Relaxed structures from a DFT study of the reaction Si-H* + ZrCl4 → Si-ZrCl3* + HCl (ligand exchange on a hydrogen-ended surface) on Si(111), with one H on each top Si atom

They can include metastable forms, forms that only their symmetry keeps from distorting, and reference structures, such as a clean host or a free molecule. Many lattices were held, and may come from another functional. Learned potentials proposed many of the starting structures, and made any amorphous part.

A slab (4 Cl, 18 H, 54 Si and 1 Zr atoms), relaxed in r2SCAN+rVV10 with the first 27 atoms held:
77
Lattice="11.531 0 0 -5.7655 9.9861 0 0 0 27.5" pbc="T T F"
H 1.922 1.11 6
H 5.766 1.11 6
H 9.609 1.11 6
H 0 4.438 6
H 3.844 4.438 6
H 7.687 4.438 6
H -1.922 7.767 6
H 1.922 7.767 6
H 5.766 7.767 6
Si 1.922 1.11 7.496
Si 5.766 1.11 7.496
Si 9.609 1.11 7.496
Si 0 4.438 7.496
Si 3.844 4.438 7.496
Si 7.687 4.438 7.496
Si -1.922 7.767 7.496
Si 1.922 7.767 7.496
Si 5.766 7.767 7.496
Si 0 0 8.28
Si 3.844 0 8.28
Si 7.687 0 8.28
Si -1.922 3.329 8.28
Si 1.922 3.329 8.28
Si 5.766 3.329 8.28
Si -3.844 6.658 8.28
Si 0 6.658 8.28
Si 3.844 6.658 8.28
Si 0.001 0 10.625
Si 3.844 0 10.627
Si 7.684 0.003 10.627
Si 1.922 3.329 10.626
Si 5.766 3.331 10.63
Si 9.608 3.328 10.629
Si -3.842 6.657 10.629
Si 0.001 6.654 10.627
Si 3.847 6.66 10.627
Si 0 2.218 11.411
Si 3.844 2.22 11.411
Si 7.686 2.22 11.42
Si -1.921 5.546 11.417
Si 1.928 5.549 11.407
Si 5.768 5.549 11.42
Si -3.842 8.877 11.412
Si 0 8.872 11.407
Si 3.842 8.881 11.405
Si 0.002 2.219 13.759
Si 3.843 2.22 13.76
Si 7.683 2.214 13.775
Si -1.914 5.546 13.771
Si 1.932 5.552 13.754
Si 5.764 5.556 13.774
Si -3.842 8.878 13.761
Si -0.003 8.869 13.753
Si 3.838 8.886 13.751
Si 1.924 1.11 14.522
Si 5.757 1.096 14.516
Si 9.612 1.113 14.528
Si 0.017 4.438 14.513
Si 3.846 4.437 14.529
Si 7.689 4.44 14.519
Si -1.923 7.765 14.529
Si 1.924 7.77 14.52
Si 5.758 7.783 14.515
H 1.926 1.11 16.018
H 5.737 1.063 16.007
H 9.616 1.107 16.024
H 0.052 4.437 16.004
H 3.839 4.436 16.024
H 7.692 4.443 16.021
H -1.92 7.768 16.025
H 1.927 7.771 16.015
H 5.738 7.815 16.005
Cl 6.526 2.568 18.313
Cl -1.616 4.394 18.329
Cl 6.643 6.419 18.326
Zr 7.691 4.458 19.01
Cl 7.685 4.448 21.33

A slab (4 Cl, 18 H, 54 Si and 1 Zr atoms), relaxed in r2SCAN+rVV10 with the first 27 atoms held:
77
Lattice="11.531 0 0 -5.7655 9.9861 0 0 0 27.5" pbc="T T F"
H 1.922 1.11 6
H 5.766 1.11 6
H 9.609 1.11 6
H 0 4.438 6
H 3.844 4.438 6
H 7.687 4.438 6
H -1.922 7.767 6
H 1.922 7.767 6
H 5.766 7.767 6
Si 1.922 1.11 7.496
Si 5.766 1.11 7.496
Si 9.609 1.11 7.496
Si 0 4.438 7.496
Si 3.844 4.438 7.496
Si 7.687 4.438 7.496
Si -1.922 7.767 7.496
Si 1.922 7.767 7.496
Si 5.766 7.767 7.496
Si 0 0 8.28
Si 3.844 0 8.28
Si 7.687 0 8.28
Si -1.922 3.329 8.28
Si 1.922 3.329 8.28
Si 5.766 3.329 8.28
Si -3.844 6.658 8.28
Si 0 6.658 8.28
Si 3.844 6.658 8.28
Si 3.838 -0.001 10.625
Si 7.684 0.009 10.623
Si 1.923 3.335 10.619
Si 5.769 3.331 10.634
Si 9.603 3.33 10.634
Si -0.008 6.649 10.629
Si 3.856 6.65 10.628
Si 7.688 6.652 10.635
Si -5.757 9.985 10.624
Si 0.004 2.222 11.395
Si 3.84 2.222 11.399
Si 7.687 2.222 11.441
Si -1.929 5.541 11.445
Si 5.776 5.542 11.447
Si 1.925 5.554 11.401
Si -3.842 8.87 11.425
Si 0.002 8.873 11.383
Si 3.841 8.877 11.377
Si 0.027 2.236 13.739
Si 3.833 2.228 13.741
Si 1.93 5.556 13.744
Si -0.001 8.873 13.717
Si 3.841 8.86 13.712
Si 7.671 2.241 13.813
Si -1.945 5.53 13.813
Si 5.791 5.53 13.815
Si -3.842 8.87 13.782
Si 9.634 1.101 14.436
Si 1.927 1.108 14.521
Si 5.734 1.093 14.497
Si 0.016 4.448 14.517
Si 3.838 4.44 14.526
Si -1.901 7.769 14.52
Si 1.918 7.777 14.499
Si 5.748 7.772 14.517
Si 7.69 4.425 14.711
H 5.636 1.048 15.982
H 9.763 1.043 15.951
H 1.921 1.135 16.016
H 0.074 4.424 16.007
H 3.799 4.421 16.019
H -1.813 7.833 16.006
H 1.927 7.795 15.995
H 5.644 7.848 16.001
H 8.763 1.373 16.888
Zr 7.724 4.513 17.498
Cl 7.756 1.682 17.702
Cl -3.899 6.83 17.659
Cl -1.641 4.193 18.344
Cl 5.669 4.005 18.523

A slab (4 Cl, 18 H, 54 Si and 1 Zr atoms), relaxed in r2SCAN+rVV10 with the first 27 atoms held:
77
Lattice="11.531 0 0 -5.7655 9.9861 0 0 0 27.5" pbc="T T F"
H 1.922 1.11 6
H 5.765 1.11 6
H 9.609 1.11 6
H 0 4.438 6
H 3.844 4.438 6
H 7.687 4.438 6
H -1.922 7.767 6
H 1.922 7.767 6
H 5.766 7.767 6
Si 1.922 1.11 7.496
Si 5.765 1.11 7.496
Si 9.609 1.11 7.496
Si 0 4.438 7.496
Si 3.844 4.438 7.496
Si 7.687 4.438 7.496
Si -1.922 7.767 7.496
Si 1.922 7.767 7.496
Si 5.766 7.767 7.496
Si 0 0 8.28
Si 3.844 0 8.28
Si 7.687 0 8.28
Si -1.922 3.329 8.28
Si 1.922 3.329 8.28
Si 5.766 3.329 8.28
Si -3.844 6.657 8.28
Si 0 6.657 8.28
Si 3.844 6.657 8.28
Si 0 -0.001 10.624
Si 3.845 0 10.625
Si 7.688 0.001 10.628
Si 1.923 3.33 10.625
Si 5.768 3.329 10.631
Si 9.608 3.329 10.631
Si -0.002 6.656 10.628
Si 3.846 6.656 10.628
Si 7.687 6.655 10.631
Si 0.002 2.218 11.405
Si 3.844 2.218 11.406
Si 7.688 2.218 11.425
Si -1.922 5.547 11.425
Si 1.923 5.549 11.408
Si 5.767 5.547 11.426
Si -3.843 8.877 11.406
Si 0.002 8.876 11.407
Si 3.844 8.875 11.408
Si 0.004 2.217 13.75
Si 3.843 2.217 13.752
Si 7.689 2.206 13.783
Si 1.922 5.549 13.754
Si -1.911 5.552 13.784
Si 5.757 5.553 13.785
Si -3.842 8.879 13.751
Si 0.002 8.875 13.754
Si 3.843 8.874 13.755
Si 1.923 1.109 14.516
Si 5.755 1.102 14.524
Si 9.624 1.102 14.524
Si 0.013 4.429 14.524
Si 3.833 4.43 14.524
Si 7.688 4.435 14.51
Si -1.921 7.779 14.524
Si 1.922 7.766 14.522
Si 5.768 7.78 14.524
H 1.923 1.109 16.011
H 5.724 1.086 16.016
H 9.656 1.088 16.016
H 0.043 4.409 16.016
H 3.803 4.41 16.016
H 7.691 4.433 16.02
H -1.922 7.815 16.016
H 1.922 7.767 16.017
H 5.771 7.815 16.016
Cl 5.741 5.554 18.045
Cl 7.698 2.169 18.052
Cl -1.883 5.561 18.053
Zr 7.696 4.427 18.64
Cl 7.692 4.427 20.959

A slab (4 Cl, 18 H, 54 Si and 1 Zr atoms), relaxed in r2SCAN+rVV10 with the first 27 atoms held:
77
Lattice="11.531 0 0 -5.7655 9.9861 0 0 0 27.5" pbc="T T F"
H 1.922 1.11 6
H 5.765 1.11 6
H 9.609 1.11 6
H 0 4.438 6
H 3.844 4.438 6
H 7.687 4.438 6
H -1.922 7.767 6
H 1.922 7.767 6
H 5.766 7.767 6
Si 1.922 1.11 7.496
Si 5.765 1.11 7.496
Si 9.609 1.11 7.496
Si 0 4.438 7.496
Si 3.844 4.438 7.496
Si 7.687 4.438 7.496
Si -1.922 7.767 7.496
Si 1.922 7.767 7.496
Si 5.766 7.767 7.496
Si 0 0 8.28
Si 3.844 0 8.28
Si 7.687 0 8.28
Si -1.922 3.329 8.28
Si 1.922 3.329 8.28
Si 5.766 3.329 8.28
Si -3.844 6.657 8.28
Si 0 6.657 8.28
Si 3.844 6.657 8.28
Si 0 -0.001 10.626
Si 3.844 0 10.628
Si 7.688 0 10.628
Si -1.922 3.328 10.628
Si 1.923 3.328 10.628
Si 5.766 3.328 10.63
Si -3.844 6.656 10.628
Si 0 6.657 10.626
Si 3.844 6.656 10.628
Si 0.001 2.218 11.411
Si 3.844 2.218 11.416
Si 7.689 2.218 11.416
Si -1.92 5.547 11.411
Si 1.922 5.547 11.411
Si 5.766 5.547 11.415
Si -3.843 8.875 11.411
Si 0.001 8.875 11.41
Si 3.845 8.875 11.411
Si 0.001 2.218 13.76
Si 3.843 2.218 13.767
Si 7.689 2.218 13.768
Si -1.919 5.548 13.76
Si 1.92 5.548 13.76
Si 5.766 5.55 13.766
Si -3.843 8.876 13.76
Si 0 8.873 13.759
Si 3.843 8.876 13.76
Si 1.92 1.107 14.523
Si 5.767 1.104 14.519
Si 9.613 1.107 14.524
Si 0.001 4.436 14.524
Si 3.842 4.44 14.517
Si 7.691 4.44 14.518
Si -1.922 7.767 14.523
Si 1.923 7.766 14.523
Si 5.766 7.77 14.523
H 1.912 1.103 16.018
H 5.766 1.088 16.013
H 9.623 1.102 16.018
H 0.001 4.435 16.019
H 3.828 4.448 16.011
H 7.705 4.451 16.012
H -1.921 7.767 16.019
H 1.923 7.767 16.019
H 5.767 7.779 16.018
Cl 3.867 2.252 18.311
Cl 7.673 2.271 18.31
Cl 5.75 5.559 18.323
Zr 5.765 3.358 19.073
Cl 5.763 3.352 21.396

A slab (4 Cl, 18 H, 54 Si and 1 Zr atoms), relaxed in r2SCAN+rVV10 with the first 27 atoms held:
77
Lattice="11.531 0 0 -5.7655 9.9861 0 0 0 27.5" pbc="T T F"
H 1.922 1.11 6
H 5.765 1.11 6
H 9.609 1.11 6
H 0 4.438 6
H 3.844 4.438 6
H 7.687 4.438 6
H -1.922 7.767 6
H 1.922 7.767 6
H 5.766 7.767 6
Si 1.922 1.11 7.496
Si 5.765 1.11 7.496
Si 9.609 1.11 7.496
Si 0 4.438 7.496
Si 3.844 4.438 7.496
Si 7.687 4.438 7.496
Si -1.922 7.767 7.496
Si 1.922 7.767 7.496
Si 5.766 7.767 7.496
Si 0 0 8.28
Si 3.844 0 8.28
Si 7.687 0 8.28
Si -1.922 3.329 8.28
Si 1.922 3.329 8.28
Si 5.766 3.329 8.28
Si -3.844 6.657 8.28
Si 0 6.657 8.28
Si 3.844 6.657 8.28
Si 0.001 -0.001 10.627
Si 3.844 0 10.628
Si -1.921 3.328 10.628
Si 1.923 3.328 10.628
Si 5.765 3.328 10.628
Si -3.843 6.656 10.628
Si 0.001 6.658 10.628
Si 3.845 6.657 10.627
Si 1.922 9.984 10.627
Si 0.001 2.218 11.413
Si 3.844 2.218 11.414
Si 7.688 2.216 11.407
Si -1.919 5.547 11.411
Si 1.924 5.547 11.412
Si 5.766 5.548 11.412
Si -3.843 8.875 11.412
Si 0 8.877 11.416
Si 3.845 8.876 11.412
Si 0.002 2.218 13.764
Si 3.844 2.218 13.765
Si 7.688 2.213 13.754
Si -1.918 5.545 13.761
Si 1.926 5.548 13.762
Si 5.764 5.548 13.761
Si -3.841 8.876 13.763
Si 0.001 8.873 13.767
Si 3.845 8.876 13.762
Si 1.924 1.107 14.526
Si 5.768 1.108 14.523
Si 9.61 1.109 14.523
Si 0.005 4.437 14.521
Si 3.846 4.437 14.527
Si 7.688 4.433 14.502
Si -1.922 7.762 14.527
Si 1.925 7.765 14.527
Si 5.768 7.767 14.521
H 1.923 1.107 16.022
H 5.773 1.112 16.02
H 9.606 1.109 16.019
H 0.017 4.443 16.016
H 3.845 4.437 16.023
H 7.686 4.425 15.993
H -1.925 7.758 16.023
H 1.928 7.764 16.022
H 5.767 7.775 16.016
Cl -1.994 3.804 18.29
Cl 6.182 5.618 18.302
Zr 7.74 4.48 19.6
Cl 6.726 2.604 20.519
Cl -3.02 5.879 21.287

A slab (4 Cl, 18 H, 54 Si and 1 Zr atoms), relaxed in r2SCAN+rVV10 with the first 27 atoms held:
77
Lattice="11.531 0 0 -5.7655 9.9861 0 0 0 27.5" pbc="T T F"
H 1.922 1.11 6
H 5.766 1.11 6
H 9.609 1.11 6
H 0 4.438 6
H 3.844 4.438 6
H 7.687 4.438 6
H -1.922 7.767 6
H 1.922 7.767 6
H 5.766 7.767 6
Si 1.922 1.11 7.496
Si 5.766 1.11 7.496
Si 9.609 1.11 7.496
Si 0 4.438 7.496
Si 3.844 4.438 7.496
Si 7.687 4.438 7.496
Si -1.922 7.767 7.496
Si 1.922 7.767 7.496
Si 5.766 7.767 7.496
Si 0 0 8.28
Si 3.844 0 8.28
Si 7.687 0 8.28
Si -1.922 3.329 8.28
Si 1.922 3.329 8.28
Si 5.766 3.329 8.28
Si -3.844 6.658 8.28
Si 0 6.658 8.28
Si 3.844 6.658 8.28
Si 0.002 0.001 10.626
Si 3.842 0.001 10.628
Si 7.687 0.003 10.624
Si -1.922 3.328 10.631
Si 1.922 3.326 10.628
Si 5.765 3.328 10.632
Si -3.845 6.658 10.631
Si -0.004 6.655 10.623
Si 3.845 6.656 10.624
Si 0.001 2.219 11.419
Si 3.844 2.219 11.421
Si 7.687 2.219 11.421
Si -1.924 5.546 11.42
Si 1.921 5.549 11.397
Si 5.766 5.547 11.42
Si -3.843 8.876 11.419
Si 0.001 8.875 11.397
Si 3.843 8.876 11.397
Si 1.919 5.551 13.738
Si 0.003 8.874 13.738
Si 3.838 8.873 13.737
Si 0.001 2.217 13.772
Si 3.843 2.218 13.775
Si 7.688 2.205 13.778
Si -1.912 5.553 13.776
Si 5.753 5.554 13.776
Si -3.845 8.876 13.772
Si 1.922 1.108 14.535
Si 5.762 1.093 14.525
Si 9.614 1.093 14.524
Si 0.013 4.439 14.524
Si 3.827 4.442 14.523
Si 7.686 4.438 14.498
Si -1.912 7.777 14.523
Si 1.921 7.766 14.507
Si 5.754 7.778 14.522
H 5.766 1.044 16.017
H 9.614 1.043 16.015
H 1.922 1.107 16.03
H 7.684 4.436 16.007
H 0.052 4.464 16.016
H 3.784 4.472 16.014
H -1.866 7.8 16.014
H 1.924 7.766 16.002
H 5.709 7.801 16.013
Cl -3.846 6.704 17.949
Cl 5.685 3.324 17.959
Cl 9.596 3.282 17.995
Zr 7.648 4.447 18.542
Cl 7.61 4.478 20.863

A slab (3 Cl, 17 H, 54 Si and 1 Zr atoms), relaxed in r2SCAN+rVV10 with the first 27 atoms held:
75
Lattice="11.531 0 0 -5.7655 9.9861 0 0 0 27.5" pbc="T T F"
H 1.922 1.11 6
H 5.765 1.11 6
H 9.609 1.11 6
H 0 4.438 6
H 3.844 4.438 6
H 7.687 4.438 6
H -1.922 7.767 6
H 1.922 7.767 6
H 5.766 7.767 6
Si 1.922 1.11 7.496
Si 5.765 1.11 7.496
Si 9.609 1.11 7.496
Si 0 4.438 7.496
Si 3.844 4.438 7.496
Si 7.687 4.438 7.496
Si -1.922 7.767 7.496
Si 1.922 7.767 7.496
Si 5.766 7.767 7.496
Si 0 0 8.28
Si 3.844 0 8.28
Si 7.687 0 8.28
Si -1.922 3.329 8.28
Si 1.922 3.329 8.28
Si 5.766 3.329 8.28
Si -3.844 6.657 8.28
Si 0 6.657 8.28
Si 3.844 6.657 8.28
Si 0.004 0.001 10.627
Si 3.842 0.001 10.628
Si 7.688 0.003 10.625
Si -1.922 3.328 10.631
Si 1.923 3.325 10.628
Si 5.766 3.328 10.631
Si -3.843 6.657 10.631
Si -0.003 6.653 10.624
Si 3.849 6.655 10.625
Si 0.001 2.218 11.418
Si 3.845 2.218 11.42
Si 7.688 2.221 11.423
Si -1.924 5.544 11.422
Si 1.924 5.548 11.396
Si 5.77 5.545 11.423
Si -3.843 8.875 11.419
Si 0.002 8.874 11.394
Si 3.844 8.876 11.397
Si 1.925 5.55 13.736
Si 0.006 8.872 13.735
Si 3.841 8.872 13.738
Si 0.001 2.217 13.772
Si 3.845 2.217 13.773
Si 7.688 2.223 13.781
Si -1.926 5.542 13.779
Si 5.774 5.543 13.781
Si -3.842 8.875 13.773
Si 1.923 1.108 14.535
Si 5.768 1.093 14.518
Si 9.611 1.095 14.519
Si 0.013 4.443 14.516
Si 3.836 4.443 14.518
Si -1.909 7.77 14.517
Si 1.923 7.765 14.506
Si 5.757 7.771 14.519
Si 7.69 4.436 14.604
H 5.768 1.045 16.01
H 1.923 1.109 16.03
H 9.611 1.052 16.011
H 0.051 4.465 16.009
H 3.798 4.464 16.011
H -1.871 7.79 16.009
H 1.922 7.765 16.001
H 5.719 7.795 16.011
Zr 7.695 4.43 17.328
Cl -1.908 3.332 18.012
Cl 5.779 3.307 18.003
Cl 7.675 6.648 18.015

A slab (3 Cl, 17 H, 54 Si and 1 Zr atoms), relaxed in r2SCAN+rVV10 with the first 27 atoms held:
75
Lattice="11.531 0 0 -5.7655 9.9861 0 0 0 27.5" pbc="T T F"
H 1.922 1.11 6
H 5.765 1.11 6
H 9.609 1.11 6
H 0 4.438 6
H 3.844 4.438 6
H 7.687 4.438 6
H -1.922 7.767 6
H 1.922 7.767 6
H 5.766 7.767 6
Si 1.922 1.11 7.496
Si 5.765 1.11 7.496
Si 9.609 1.11 7.496
Si 0 4.438 7.496
Si 3.844 4.438 7.496
Si 7.687 4.438 7.496
Si -1.922 7.767 7.496
Si 1.922 7.767 7.496
Si 5.766 7.767 7.496
Si 0 0 8.28
Si 3.844 0 8.28
Si 7.687 0 8.28
Si -1.922 3.329 8.28
Si 1.922 3.329 8.28
Si 5.766 3.329 8.28
Si -3.844 6.657 8.28
Si 0 6.657 8.28
Si 3.844 6.657 8.28
Si 0 -0.001 10.624
Si 3.844 -0.001 10.624
Si 7.687 0.003 10.629
Si 1.922 3.329 10.625
Si 5.768 3.33 10.631
Si 9.606 3.329 10.63
Si -0.003 6.654 10.629
Si 3.848 6.656 10.629
Si 7.688 6.654 10.63
Si 0 2.218 11.404
Si 3.845 2.219 11.406
Si 7.688 2.222 11.428
Si -1.925 5.544 11.429
Si 1.924 5.549 11.405
Si 5.769 5.546 11.428
Si -3.843 8.876 11.406
Si 0.002 8.874 11.403
Si 3.844 8.876 11.406
Si 0.003 2.218 13.75
Si 0.003 8.875 13.749
Si 3.843 2.217 13.751
Si 7.689 2.225 13.788
Si -1.931 5.542 13.789
Si 1.922 5.55 13.75
Si 5.772 5.542 13.788
Si -3.844 8.877 13.751
Si 3.842 8.874 13.751
Si 1.922 1.108 14.514
Si 5.76 1.103 14.516
Si 9.619 1.103 14.518
Si 0.008 4.433 14.515
Si 3.836 4.433 14.519
Si -1.921 7.775 14.518
Si 1.922 7.766 14.519
Si 5.765 7.773 14.517
Si 7.686 4.436 14.619
H 1.921 1.109 16.009
H 5.731 1.08 16.009
H 9.648 1.09 16.012
H 0.044 4.416 16.008
H 3.812 4.416 16.013
H -1.921 7.807 16.012
H 1.92 7.765 16.014
H 5.761 7.81 16.01
Zr 7.702 4.437 17.353
Cl 7.632 2.229 18.065
Cl -1.878 5.483 18.05
Cl 5.83 5.601 18.078

A slab (3 Cl, 17 H, 54 Si and 1 Zr atoms), relaxed in r2SCAN+rVV10 with the first 27 atoms held:
75
Lattice="11.531 0 0 -5.7655 9.9861 0 0 0 27.5" pbc="T T F"
H 1.922 1.11 6
H 5.766 1.11 6
H 9.609 1.11 6
H 0 4.438 6
H 3.844 4.438 6
H 7.687 4.438 6
H -1.922 7.767 6
H 1.922 7.767 6
H 5.766 7.767 6
Si 1.922 1.11 7.496
Si 5.766 1.11 7.496
Si 9.609 1.11 7.496
Si 0 4.438 7.496
Si 3.844 4.438 7.496
Si 7.687 4.438 7.496
Si -1.922 7.767 7.496
Si 1.922 7.767 7.496
Si 5.766 7.767 7.496
Si 0 0 8.28
Si 3.844 0 8.28
Si 7.687 0 8.28
Si -1.922 3.329 8.28
Si 1.922 3.329 8.28
Si 5.766 3.329 8.28
Si -3.844 6.658 8.28
Si 0 6.658 8.28
Si 3.844 6.658 8.28
Si 0.004 0.001 10.627
Si 3.842 0 10.627
Si 7.688 0.005 10.625
Si -1.922 3.328 10.631
Si 1.922 3.326 10.627
Si 5.766 3.328 10.631
Si -3.843 6.656 10.631
Si -0.004 6.655 10.625
Si 3.848 6.656 10.625
Si 0.001 2.218 11.417
Si 3.845 2.218 11.417
Si 7.688 2.222 11.425
Si -1.924 5.544 11.423
Si 1.923 5.549 11.394
Si 5.769 5.545 11.423
Si -3.842 8.875 11.42
Si 0.003 8.875 11.395
Si 3.844 8.877 11.396
Si 1.924 5.551 13.734
Si 0.006 8.873 13.735
Si 3.84 8.875 13.736
Si 0.001 2.217 13.769
Si 3.845 2.217 13.769
Si 7.688 2.226 13.783
Si -1.926 5.542 13.781
Si 5.771 5.544 13.781
Si -3.843 8.874 13.775
Si 1.923 1.108 14.532
Si 5.766 1.095 14.517
Si 9.611 1.097 14.519
Si 0.014 4.442 14.514
Si 3.834 4.441 14.516
Si -1.907 7.771 14.518
Si 1.924 7.765 14.504
Si 5.753 7.772 14.518
Si 7.688 4.439 14.606
H 1.923 1.112 16.027
H 5.761 1.053 16.01
H 9.616 1.056 16.012
H 0.057 4.46 16.006
H 3.796 4.457 16.008
H -1.86 7.794 16.011
H 1.924 7.764 16
H 5.706 7.798 16.01
Zr 7.694 4.443 17.331
Cl 5.781 3.321 18.019
Cl -1.899 3.362 18.013
Cl 7.671 6.669 17.99
